Relaxed crystal structures

In3GaSb4 (P-43m), relaxed in r2SCAN+rVV10:
{"group": "P-43m", "cell": {"a": 6.418}, "sites": [["In", "3c", 0, 0.5, 0.5], ["Ga", "1a", 0, 0, 0], ["Sb", "4e", 0.2409, 0.2409, 0.2409]]}

InGa2N3 (Cmc21), relaxed in r2SCAN+rVV10:
{"group": "Cmc2_1", "cell": {"a": 9.896, "b": 5.707, "c": 5.322}, "sites": [["In", "4a", 0, 0.3248, 0], ["Ga", "8b", 0.1705, 0.8365, 0.0033], ["N", "4a", 0, 0.3074, 0.4067], ["N", "8b", 0.1804, 0.8468, 0.3696]]}

InGa2N3 (Imm2), relaxed in r2SCAN+rVV10:
{"group": "Imm2", "cell": {"a": 3.272, "b": 9.87, "c": 4.665}, "sites": [["In", "2a", 0, 0, 0], ["Ga", "4d", 0, 0.3305, 0.0013], ["N", "2b", 0, 0.5, 0.7922], ["N", "4d", 0, 0.8211, 0.7341]]}

InGa2N3 (Imm2), relaxed in r2SCANh:
{"group": "Imm2", "cell": {"a": 3.272, "b": 9.864, "c": 4.662}, "sites": [["In", "2a", 0, 0, 0], ["Ga", "4d", 0, 0.3305, 0.0009], ["N", "2b", 0, 0.5, 0.7913], ["N", "4d", 0, 0.8213, 0.7341]]}

InGa2N3 (Cmc21), relaxed in r2SCAN+rVV10:
{"group": "Cmc2_1", "cell": {"a": 3.276, "b": 17.173, "c": 5.357}, "sites": [["In", "4a", 0, 0.1117, 0], ["Ga", "4a", 0, 0.4436, 0.0015], ["Ga", "4a", 0, 0.7789, -0.0014], ["N", "4a", 0, 0.1119, 0.4032], ["N", "4a", 0, 0.4533, 0.3603], ["N", "4a", 0, 0.7695, 0.3652]]}

InGa2N3 (Cc), relaxed in r2SCAN+rVV10:
{"group": "Cc", "cell": {"a": 9.888, "b": 5.715, "c": 6.244, "beta": 121.43}, "sites": [["In", "4a", 0, 0.0893, 0], ["Ga", "4a", 0.3353, 0.0788, 0.0012], ["Ga", "4a", 0.6673, 0.0831, 0.0135], ["N", "4a", 0.1448, 0.0985, 0.3984], ["N", "4a", 0.458, 0.0568, 0.3691], ["N", "4a", 0.7815, 0.0945, 0.3865]]}

InGa2N3 (Pna21), relaxed in r2SCAN+rVV10:
{"group": "Pna2_1", "cell": {"a": 5.677, "b": 9.904, "c": 5.353}, "sites": [["In", "4a", 0.3356, 0.3386, 0], ["Ga", "4a", 0.3372, -0.0044, 0.0002], ["Ga", "4a", 0.3246, 0.6677, 0.0023], ["N", "4a", 0.3401, 0.3334, 0.4047], ["N", "4a", 0.3456, 0.0145, 0.3639], ["N", "4a", 0.3123, 0.6539, 0.3635]]}
